Relaxed structures from a DFT study of Ge on N's site in free-standing monolayer h-BN

They can include metastable forms and reference structures, such as a clean host or a free molecule. Learned potentials proposed many of the starting structures, and made any amorphous part.

A slab (B81GeN80, net moment 1 μB), relaxed in HSE06:
162
Lattice="22.4557 0 0 -11.2278 19.4472 0 0 0 16" pbc="T T F"
B 9.982 -0.001 6.827
B 12.475 -0.001 6.825
N 9.983 1.44 6.815
N 12.474 1.44 6.813
B 8.738 2.162 6.841
B 11.229 2.162 6.809
B 13.72 2.162 6.839
N 8.736 3.603 6.842
N 11.229 3.603 6.811
N 13.722 3.603 6.84
B 9.982 4.325 6.827
B 12.475 4.325 6.827
N 9.982 5.766 6.84
N 12.476 5.766 6.84
B 11.229 6.487 6.846
B 0.001 17.284 6.843
N 0.001 18.725 6.822
N 2.494 18.725 6.85
B 7.49 0 6.893
B 14.968 0 6.888
N 7.493 1.44 6.88
N 14.964 1.44 6.876
B 6.251 2.163 6.948
B 16.206 2.163 6.944
N 6.244 3.603 6.947
N 16.213 3.603 6.945
B 7.489 4.324 6.889
B 14.968 4.324 6.888
N 7.488 5.765 6.893
N 14.97 5.765 6.893
B 6.24 6.484 6.938
B 8.734 6.486 6.868
B 13.723 6.486 6.869
B 16.218 6.484 6.94
N 6.239 7.924 6.93
N 8.734 7.927 6.882
N 11.229 7.928 6.867
N 13.723 7.927 6.884
N 16.218 7.924 6.933
B 7.486 8.646 6.909
B 9.981 8.648 6.884
B 12.476 8.648 6.886
B 14.971 8.646 6.912
N -4.989 10.082 6.949
N 4.991 10.082 6.944
N 7.487 10.087 6.92
N 9.982 10.09 6.91
N 12.476 10.09 6.912
N 14.971 10.087 6.924
B -6.236 10.805 6.938
B 6.238 10.805 6.933
B 8.734 10.809 6.927
B 11.229 10.811 6.928
B 13.724 10.809 6.931
N -6.237 12.247 6.946
N -3.741 12.241 6.937
N -1.246 12.238 6.935
N 1.248 12.238 6.933
N 3.743 12.241 6.932
N 6.239 12.247 6.94
B -4.988 12.964 6.941
B -2.493 12.96 6.925
B 0.001 12.959 6.919
B 2.495 12.96 6.921
B 4.99 12.964 6.935
N -4.99 14.405 6.942
N -2.494 14.401 6.903
N 0.001 14.4 6.889
N 2.496 14.402 6.899
N 4.991 14.405 6.935
B -3.741 15.124 6.917
B -1.246 15.122 6.883
B 1.248 15.122 6.88
B 3.743 15.124 6.911
N -3.741 16.565 6.908
N -1.246 16.563 6.859
N 1.248 16.563 6.856
N 3.743 16.565 6.902
B -2.493 17.284 6.872
B 2.495 17.284 6.867
B 4.989 17.287 6.949
N -2.493 18.725 6.854
N 4.987 18.727 6.949
B 17.457 0.002 7.045
N 5.011 1.441 7.039
N 17.447 1.441 7.033
B 4.998 4.323 7.036
B 17.459 4.323 7.034
N 4.994 5.763 7.003
N 17.463 5.763 7.003
B 3.744 6.477 7.049
B 18.714 6.477 7.05
N -3.741 7.917 7.007
N 3.743 7.917 7.005
B -4.988 8.641 6.961
B -2.491 8.633 7.022
B 2.493 8.633 7.02
B 4.99 8.641 6.958
N -2.493 10.075 6.98
N 0.001 10.073 6.997
N 2.495 10.075 6.977
B -3.74 10.799 6.955
B -1.246 10.796 6.971
B 1.248 10.796 6.97
B 3.742 10.799 6.95
N 8.735 12.251 6.957
N 11.229 12.252 6.967
N 13.723 12.251 6.961
B -7.484 12.969 6.967
B 7.486 12.969 6.961
B 9.982 12.973 6.987
B 12.476 12.973 6.99
N -7.486 14.411 6.998
N 7.488 14.411 6.992
N 9.982 14.415 7.043
N 12.475 14.415 7.046
B -6.236 15.128 6.98
B 6.238 15.128 6.973
B 8.734 15.133 7.049
N -6.236 16.569 7.004
N 6.238 16.569 6.996
B -4.987 17.286 6.956
N -4.985 18.727 6.956
B 5.001 0.002 7.051
N -2.497 5.754 7.149
N 2.499 5.754 7.149
N -1.245 7.908 7.079
N 1.247 7.908 7.079
B 0.001 8.631 7.055
B -8.732 15.133 7.054
B 11.229 15.137 7.091
N -8.732 16.575 7.124
N 8.733 16.576 7.119
B -7.48 17.291 7.095
B 7.482 17.291 7.088
B 3.781 2.165 7.203
B 18.676 2.165 7.198
N 3.76 3.604 7.176
N 18.698 3.604 7.173
B -1.245 6.466 7.168
B 1.246 6.466 7.167
N 11.229 16.58 7.193
B -9.975 17.295 7.233
B 9.977 17.295 7.23
N -7.477 18.731 7.157
N 7.479 18.731 7.151
B 2.507 4.318 7.269
B 19.951 4.318 7.267
N 0.001 5.736 7.262
B 2.524 0.008 7.359
B 19.933 0.008 7.354
N 2.564 1.444 7.449
N 19.893 1.444 7.444
N -9.97 18.738 7.404
N 9.972 18.738 7.401
N -1.274 3.597 7.52
N 1.276 3.598 7.521
B 0.001 4.299 7.465
B 11.228 19.385 7.657
B 1.423 2.194 7.877
B 21.033 2.193 7.873
Ge -0.001 1.506 9.191

A slab (B81GeN80, charge -1), relaxed in HSE06:
162
Lattice="22.4557 0 0 -11.2278 19.4472 0 0 0 16" pbc="T T F"
Ge -0.006 1.439 6.796
B 1.366 2.23 8.042
B 11.225 19.308 8.048
B 21.086 2.229 8.051
N 2.531 1.45 8.492
N 19.924 1.449 8.508
N -1.274 3.627 8.501
N 1.273 3.628 8.494
N -9.971 18.691 8.498
N 9.969 18.691 8.506
B 2.488 0.004 8.569
B 19.967 0.004 8.586
B -0.001 4.313 8.573
B 3.743 2.157 8.757
B 18.713 2.156 8.777
N 3.75 3.606 8.818
N 18.706 3.605 8.835
B -2.492 4.323 8.769
B 2.491 4.324 8.759
N 0 5.755 8.821
N 11.228 16.558 8.83
B -9.977 17.288 8.764
B 9.976 17.289 8.773
N -7.491 18.73 8.816
N 7.492 18.731 8.841
B 4.979 0.001 8.921
B 17.477 0.001 8.949
N 4.993 1.44 8.922
N 17.463 1.44 8.948
N -2.496 5.765 8.932
N 2.496 5.765 8.926
B -1.243 6.472 8.928
B 1.243 6.472 8.926
N -8.731 16.564 8.926
N 8.731 16.564 8.945
B -7.492 17.295 8.922
B 7.492 17.296 8.947
B 6.231 2.158 9.023
B 16.225 2.158 9.047
N 6.237 3.6 9.042
B 4.982 4.317 8.971
B 17.474 4.317 8.987
N 4.989 5.762 9.043
B -3.737 6.478 9.031
B 3.737 6.478 9.026
N -1.246 7.919 9.039
N 1.246 7.919 9.039
N 12.476 14.406 9.047
B -8.734 15.133 9.025
B 8.734 15.133 9.043
B 11.228 15.135 8.981
N -6.24 16.57 9.033
N -4.995 18.727 9.035
B 7.478 -0.001 9.093
B 14.978 0 9.119
N 7.484 1.439 9.096
N 14.972 1.44 9.119
B 8.729 2.159 9.143
N 16.219 3.6 9.062
B 7.479 4.318 9.115
B 14.977 4.318 9.129
N 7.483 5.761 9.14
N 14.972 5.761 9.149
N 17.467 5.762 9.053
B 6.232 6.479 9.115
B 16.224 6.479 9.122
N -3.741 7.922 9.097
N 3.741 7.922 9.098
B -4.986 8.641 9.139
B -2.491 8.637 9.093
B 0 8.637 9.068
B 2.491 8.637 9.097
B 4.986 8.641 9.145
N -2.494 10.082 9.14
N 0 10.082 9.13
N 2.494 10.082 9.149
B -1.246 10.801 9.148
N 11.228 12.247 9.144
N 13.723 12.246 9.149
B -7.485 12.969 9.135
B 9.981 12.972 9.124
B 12.475 12.972 9.116
N -7.485 14.407 9.091
N -4.991 14.408 9.136
N 7.485 14.407 9.116
N 9.98 14.407 9.056
B -6.241 15.132 9.088
B -3.744 15.128 9.145
B 6.241 15.132 9.117
N -3.744 16.567 9.126
N 6.241 16.57 9.063
B -4.995 17.289 9.063
B 4.996 17.29 9.093
N -2.498 18.727 9.146
N 4.995 18.728 9.065
B 9.978 -0.001 9.17
B 12.478 -0.001 9.181
N 9.979 1.439 9.174
N 12.476 1.439 9.183
B 11.228 2.159 9.185
B 13.727 2.159 9.159
N 8.731 3.6 9.154
N 11.228 3.6 9.192
N 13.725 3.6 9.167
B 9.978 4.319 9.182
B 12.478 4.319 9.188
N 9.979 5.761 9.192
N 12.476 5.761 9.196
B 8.729 6.48 9.177
B 11.228 6.481 9.2
B 13.726 6.481 9.181
N 6.236 7.922 9.154
N 8.732 7.923 9.192
N 11.228 7.923 9.204
N 13.724 7.923 9.191
N 16.22 7.922 9.153
B 7.482 8.642 9.181
B 9.979 8.644 9.199
B 12.476 8.644 9.197
B 14.974 8.643 9.177
N -4.989 10.084 9.162
N 4.989 10.083 9.175
N 7.484 10.084 9.191
N 9.98 10.085 9.193
N 12.476 10.085 9.189
N 14.972 10.084 9.18
B -6.236 10.805 9.169
B -3.74 10.803 9.158
B 1.247 10.801 9.154
B 3.741 10.802 9.172
B 6.236 10.805 9.185
B 8.732 10.807 9.185
B 11.228 10.808 9.178
B 13.724 10.807 9.175
N -6.237 12.246 9.159
N -3.742 12.245 9.168
N -1.247 12.244 9.174
N 1.247 12.244 9.181
N 3.742 12.245 9.188
N 6.237 12.246 9.182
N 8.733 12.247 9.163
B -4.99 12.967 9.156
B -2.495 12.965 9.172
B 0 12.964 9.183
B 2.495 12.965 9.188
B 4.991 12.967 9.18
B 7.486 12.97 9.156
N -2.495 14.406 9.172
N 0 14.405 9.192
N 2.496 14.406 9.191
N 4.991 14.408 9.165
B -1.248 15.126 9.182
B 1.248 15.126 9.192
B 3.745 15.128 9.171
N -1.248 16.566 9.18
N 1.248 16.566 9.191
N 3.745 16.567 9.153
B -2.498 17.287 9.151
B 0 17.286 9.187
B 2.498 17.287 9.171
N 0 18.727 9.187
N 2.498 18.727 9.166

A slab (B81GeN80, charge +1), relaxed in rev-vdW-DF2:
162
Lattice="22.5838 0 0 -11.2919 19.5581 0 0 0 16" pbc="T T F"
B 12.537 -0.002 6.918
N 12.546 1.448 6.936
N 15.051 1.446 6.941
B 11.294 2.176 6.948
N 7.544 5.804 6.948
N 6.285 7.977 6.945
N 5.021 10.143 6.944
B 6.277 10.866 6.941
N 3.758 12.308 6.932
N 6.272 12.314 6.931
B 2.5 13.03 6.947
B 5.012 13.031 6.912
N 2.498 14.48 6.916
N 5.01 14.48 6.886
N 7.523 14.485 6.942
B 1.242 15.205 6.942
B 3.751 15.203 6.883
B 6.262 15.199 6.892
N 1.243 16.655 6.919
N 3.752 16.654 6.863
N 6.26 16.65 6.865
B 2.495 17.379 6.885
B 5.001 17.375 6.856
B 7.506 17.364 6.898
N -0.008 18.831 6.941
N 2.499 18.83 6.889
N 5.003 18.827 6.865
N 7.501 18.818 6.892
B 6.245 19.549 6.896
B 3.747 19.555 6.893
B 10.032 0.001 6.971
N 17.555 1.44 6.967
N 7.537 1.454 7.019
N 10.041 1.45 6.956
B 8.793 2.179 6.971
B 13.797 2.174 6.96
B 16.298 2.17 6.996
N 6.295 3.632 7.013
N 8.796 3.627 6.952
N 11.301 3.625 6.963
N 13.809 3.622 7.011
B 12.554 4.35 7.004
B 7.549 4.357 6.964
B 10.05 4.353 6.958
N 5.039 5.808 7.007
N 10.051 5.801 6.971
N 12.557 5.798 7.043
B 3.787 6.533 7.046
B 6.293 6.532 6.959
B 8.798 6.528 6.958
B 11.303 6.525 7.019
N 3.773 7.973 7.006
N 8.795 7.976 6.969
B 5.029 8.698 6.96
B 7.54 8.7 6.953
B 10.048 8.699 7.019
N 2.507 10.134 7.012
N 7.535 10.148 6.959
N 10.045 10.149 7.043
B 1.25 10.856 7.047
B 3.762 10.861 6.959
B 8.789 10.87 7.003
N 1.246 12.305 7.005
N 8.786 12.321 7.012
B -0.009 13.031 7.039
B 7.526 13.034 6.96
N -0.012 14.481 7.003
B -1.266 15.208 7.045
B 8.773 15.202 7.001
N -1.267 16.658 7.015
N 8.77 16.656 6.972
B -0.012 17.381 6.955
N -2.517 18.835 7.027
B 8.727 19.526 6.986
B 7.527 0.006 7.067
N 20.05 1.415 7.064
B 6.297 2.186 7.057
B 18.791 2.162 7.077
N 16.319 3.615 7.087
B 15.06 4.345 7.079
B 5.054 4.366 7.067
N 15.066 5.791 7.139
B 13.809 6.521 7.111
N 1.259 7.954 7.147
N 11.302 7.974 7.05
B 2.514 8.688 7.052
B 12.554 8.697 7.118
N -0.003 10.126 7.126
B 11.297 10.872 7.114
N -1.262 12.305 7.113
N 11.293 12.325 7.145
B -2.517 13.035 7.15
B 10.038 13.043 7.084
N -2.521 14.486 7.119
N 10.035 14.499 7.094
N -3.778 16.666 7.141
B -2.519 17.386 7.06
B 10.013 17.365 7.084
N 9.996 18.829 7.069
B 5.021 0.019 7.232
N 5.041 1.463 7.165
N 3.806 3.646 7.216
N 18.836 3.594 7.235
B 17.569 4.335 7.193
N 2.533 5.807 7.154
B 1.272 6.512 7.217
B 16.317 6.512 7.214
N 13.809 7.969 7.151
N 16.318 7.959 7.242
B 0.004 8.679 7.181
B 15.061 8.692 7.211
N -2.509 10.125 7.224
N 12.551 10.148 7.154
N 15.058 10.143 7.236
B -3.764 10.859 7.236
B -1.257 10.855 7.156
B 13.803 10.871 7.214
N -3.771 12.311 7.213
N 13.797 12.325 7.248
B -5.025 13.042 7.242
B 12.544 13.048 7.222
N -5.033 14.496 7.234
B -3.774 15.215 7.167
B 11.284 15.221 7.203
N 11.276 16.689 7.245
B -5.028 17.395 7.198
N -5.028 18.845 7.163
B 3.82 2.207 7.295
B 2.567 4.378 7.289
N 0.018 5.76 7.342
N 17.577 5.776 7.256
B -3.751 6.493 7.31
B -1.24 6.494 7.331
N -3.753 7.943 7.293
N -1.247 7.939 7.264
B -5.012 8.681 7.269
B -2.503 8.675 7.265
N -5.017 10.132 7.263
B -6.273 10.866 7.259
N -6.28 12.32 7.268
B -7.535 13.051 7.277
N -7.545 14.509 7.305
N 12.536 14.507 7.267
B -6.285 15.226 7.278
B 13.785 15.236 7.322
N -6.294 16.682 7.28
B -7.542 17.411 7.345
B 21.247 2.081 7.387
B 20.09 4.3 7.38
N -2.486 5.745 7.372
N -8.814 16.705 7.384
B 12.514 17.422 7.39
N -7.549 18.867 7.355
B 11.171 19.533 7.391
B 2.521 0.06 7.5
N -1.199 3.52 7.493
B 0.058 4.327 7.491
N -10.098 18.933 7.501
N 2.582 1.499 7.577
N 1.334 3.661 7.571
B 1.445 2.284 7.953
Ge -0.034 1.435 9.144

A slab (B81GeN80, net moment 1 μB), relaxed in rev-vdW-DF2:
162
Lattice="22.5838 0 0 -11.2919 19.5581 0 0 0 16" pbc="T T F"
B 10.038 -0.001 6.848
B 12.545 -0.001 6.847
N 10.039 1.448 6.837
N 12.544 1.448 6.836
B 11.292 2.174 6.833
N 11.292 3.624 6.834
B 10.038 4.349 6.847
B 12.545 4.349 6.846
N 0 18.831 6.847
B 7.532 0 6.901
B 15.052 0 6.897
N 7.535 1.448 6.888
N 15.048 1.448 6.885
B 6.286 2.175 6.944
B 8.787 2.174 6.857
B 13.797 2.174 6.855
B 16.298 2.175 6.941
N 6.28 3.624 6.943
N 8.785 3.624 6.857
N 13.799 3.624 6.856
N 16.304 3.624 6.941
B 7.532 4.349 6.895
B 15.052 4.349 6.894
N 7.53 5.798 6.9
N 10.038 5.798 6.86
N 12.546 5.798 6.859
N 15.054 5.798 6.899
B 6.275 6.521 6.937
B 8.784 6.523 6.883
B 11.292 6.523 6.866
B 13.8 6.523 6.883
B 16.309 6.521 6.937
N 6.274 7.969 6.931
N 8.783 7.972 6.897
N 11.292 7.973 6.886
N 13.8 7.972 6.897
N 16.31 7.969 6.932
B 7.528 8.695 6.917
B 10.037 8.697 6.901
B 12.546 8.697 6.902
B 15.056 8.695 6.918
N -5.018 10.14 6.946
N 5.018 10.14 6.945
N 7.529 10.145 6.93
N 10.038 10.147 6.926
N 12.546 10.147 6.926
N 15.055 10.145 6.931
B -6.273 10.866 6.942
B 3.762 10.861 6.95
B 6.273 10.866 6.94
B 8.783 10.87 6.939
B 11.292 10.872 6.942
B 13.801 10.871 6.941
N -3.764 12.311 6.939
N -1.254 12.308 6.937
N 1.254 12.308 6.936
N 3.764 12.311 6.937
N 6.274 12.316 6.948
B -5.018 13.038 6.945
B -2.508 13.034 6.93
B 0 13.033 6.925
B 2.508 13.034 6.928
B 5.018 13.038 6.942
N -5.019 14.488 6.948
N -2.509 14.484 6.914
N 0 14.483 6.903
N 2.509 14.484 6.912
N 5.019 14.488 6.944
B -3.763 15.21 6.926
B -1.254 15.208 6.898
B 1.254 15.208 6.897
B 3.763 15.21 6.923
N -3.763 16.659 6.919
N -1.254 16.657 6.879
N 1.254 16.657 6.877
N 3.763 16.659 6.914
B -2.508 17.383 6.888
B 0 17.382 6.865
B 2.508 17.383 6.885
N -2.507 18.832 6.871
N 2.507 18.832 6.868
B 5.028 0.002 7.039
B 17.555 0.002 7.035
N 5.038 1.449 7.024
N 17.546 1.449 7.021
B 5.026 4.348 7.022
B 17.558 4.348 7.021
N 5.022 5.796 6.99
N 17.562 5.796 6.99
B 3.764 6.514 7.029
B 18.819 6.514 7.03
N -3.763 7.963 6.991
N 3.763 7.963 6.99
B -5.018 8.69 6.955
B -2.507 8.682 7.004
B 0 8.68 7.032
B 2.507 8.682 7.003
B 5.018 8.69 6.954
N -2.508 10.133 6.97
N 0 10.131 6.984
N 2.508 10.133 6.969
B -3.762 10.861 6.951
B -1.254 10.858 6.964
B 1.254 10.858 6.963
N -6.274 12.316 6.951
N 8.784 12.321 6.967
N 11.292 12.322 6.978
N 13.8 12.321 6.968
B -7.528 13.043 6.972
B 7.528 13.043 6.969
B 10.038 13.046 6.995
B 12.546 13.046 6.996
N -7.529 14.493 6.999
N 7.529 14.493 6.996
N 10.038 14.497 7.045
N 12.546 14.497 7.046
B -6.273 15.214 6.982
B 6.272 15.214 6.978
B 8.782 15.219 7.048
N -6.273 16.663 7.001
N 6.273 16.663 6.997
B -5.016 17.385 6.958
B 5.016 17.385 6.954
N -5.014 18.833 6.956
N 5.014 18.833 6.951
N 18.804 3.624 7.15
N -2.512 5.787 7.119
N 2.512 5.787 7.119
B -1.253 6.502 7.134
B 1.253 6.502 7.134
N -1.253 7.953 7.053
N 1.253 7.953 7.053
B -8.782 15.219 7.051
B 11.292 15.222 7.088
N -8.782 16.67 7.114
N 8.782 16.67 7.111
B -7.524 17.389 7.083
B 7.524 17.389 7.079
N -7.521 18.838 7.137
N 7.521 18.838 7.133
B 3.799 2.177 7.176
B 18.784 2.177 7.173
N 3.78 3.625 7.151
B 2.519 4.342 7.234
B 20.065 4.341 7.234
N 0 5.768 7.222
N 11.292 16.674 7.183
B -10.033 17.394 7.216
B 10.033 17.393 7.214
B 2.536 0.009 7.327
B 20.048 0.009 7.324
N 2.573 1.453 7.411
N 20.011 1.453 7.408
B 0 4.324 7.422
N -10.029 18.847 7.373
N 10.029 18.847 7.371
N -1.28 3.616 7.477
N 1.28 3.617 7.477
B 11.292 19.502 7.626
B 1.421 2.204 7.835
B 21.163 2.203 7.832
Ge -0.001 1.507 9.167

A slab (B81GeN80, charge -1), relaxed in rev-vdW-DF2:
162
Lattice="22.5838 0 0 -11.2919 19.5581 0 0 0 16" pbc="T T F"
B 10.035 -0.001 6.809
B 12.549 -0.001 6.797
N 10.036 1.448 6.809
N 12.548 1.448 6.796
B 8.778 2.171 6.846
B 11.292 2.171 6.797
B 13.806 2.171 6.823
N 8.781 3.621 6.842
N 11.292 3.621 6.797
N 13.803 3.621 6.82
B 10.035 4.344 6.814
B 12.549 4.344 6.803
N 10.037 5.794 6.813
N 12.547 5.794 6.803
N 15.058 5.794 6.845
B 8.779 6.517 6.834
B 11.292 6.518 6.805
B 13.805 6.517 6.818
N 8.782 7.968 6.827
N 11.292 7.968 6.809
N 13.803 7.968 6.814
N 16.313 7.968 6.846
B 7.525 8.692 6.84
B 10.036 8.693 6.82
B 12.548 8.693 6.814
B 15.059 8.692 6.826
N -5.017 10.141 6.837
N 5.017 10.141 6.845
N 7.527 10.142 6.833
N 10.037 10.142 6.83
N 12.547 10.142 6.827
N 15.057 10.142 6.826
B -6.271 10.867 6.833
B -3.762 10.864 6.839
B 3.762 10.864 6.843
B 6.272 10.867 6.837
B 8.782 10.868 6.839
B 11.292 10.869 6.843
B 13.802 10.869 6.837
N -6.273 12.316 6.842
N -3.763 12.315 6.827
N -1.254 12.314 6.822
N 1.255 12.314 6.821
N 3.764 12.315 6.823
N 6.273 12.316 6.837
B -5.019 13.042 6.84
B -2.509 13.039 6.821
B 0 13.038 6.813
B 2.509 13.039 6.815
B 5.019 13.041 6.832
N -2.51 14.488 6.816
N 0 14.488 6.798
N 2.51 14.488 6.805
N 5.02 14.49 6.841
B -3.766 15.214 6.844
B -1.255 15.213 6.804
B 1.256 15.212 6.797
B 3.766 15.214 6.826
N -1.255 16.661 6.802
N 1.255 16.661 6.793
N 3.766 16.662 6.837
B -2.512 17.386 6.832
B 0 17.385 6.793
B 2.513 17.386 6.813
N -2.512 18.834 6.836
N 0 18.833 6.791
N 2.512 18.834 6.814
B 7.52 0 6.894
B 15.064 0 6.864
N 7.526 1.448 6.896
N 15.058 1.448 6.863
B 16.318 2.17 6.939
N 16.312 3.621 6.927
B 7.522 4.343 6.889
B 15.062 4.343 6.86
N 7.526 5.794 6.871
N 17.567 5.795 6.942
B 6.268 6.516 6.9
B 16.317 6.516 6.874
N -3.762 7.968 6.901
N 3.762 7.968 6.919
N 6.272 7.968 6.866
B -5.014 8.69 6.859
B -2.505 8.687 6.906
B 0 8.687 6.939
B 2.505 8.687 6.917
B 5.015 8.69 6.875
N -2.508 10.14 6.859
N 0 10.14 6.875
N 2.508 10.14 6.864
B -1.253 10.863 6.851
B 1.254 10.863 6.853
N 8.782 12.316 6.861
N 11.292 12.316 6.878
N 13.802 12.316 6.864
B -7.528 13.043 6.871
B 7.528 13.043 6.863
B 10.038 13.045 6.898
B 12.547 13.045 6.901
N -7.528 14.489 6.913
N -5.02 14.49 6.857
N 7.528 14.489 6.899
B -6.276 15.219 6.91
B 6.277 15.218 6.89
N -3.766 16.662 6.861
N 6.276 16.665 6.936
B -5.024 17.388 6.928
B 5.024 17.388 6.899
N 5.024 18.835 6.923
B 17.576 0.001 7.04
N 17.563 1.448 7.041
B 6.266 2.17 6.975
N 6.272 3.621 6.962
B 5.011 4.342 7.039
B 17.573 4.342 7.006
N 5.018 5.795 6.971
B -3.758 6.515 6.966
B 3.758 6.515 6.989
N -1.253 7.964 6.964
N 1.253 7.964 6.971
N 10.037 14.488 6.963
N 12.547 14.488 6.969
B -8.784 15.219 6.984
B 8.784 15.219 6.971
B 11.292 15.221 7.035
N -6.276 16.665 6.963
N -5.024 18.835 6.956
B 5.008 0.001 7.074
N 5.021 1.448 7.077
N -2.51 5.798 7.066
N 2.51 5.798 7.085
B -1.25 6.51 7.073
B 1.25 6.51 7.082
N -8.781 16.658 7.079
N 8.781 16.659 7.062
B -7.534 17.394 7.077
B 7.534 17.394 7.052
B 3.763 2.169 7.244
B 18.82 2.169 7.213
N 3.771 3.626 7.19
N 18.813 3.626 7.159
B -2.506 4.347 7.225
B 2.505 4.348 7.246
N 0 5.788 7.181
N 11.292 16.652 7.181
B -10.034 17.388 7.24
B 10.034 17.388 7.23
N -7.534 18.837 7.181
N 7.534 18.838 7.153
B 2.502 0.004 7.428
B 20.08 0.004 7.407
B -0.001 4.338 7.425
N 2.543 1.458 7.507
N 20.039 1.458 7.484
N -1.281 3.646 7.493
N 1.278 3.647 7.505
N -10.029 18.8 7.501
N 10.027 18.8 7.49
B 21.209 2.24 7.944
B 11.289 19.423 7.949
B 1.369 2.24 7.957
Ge -0.009 1.448 9.209
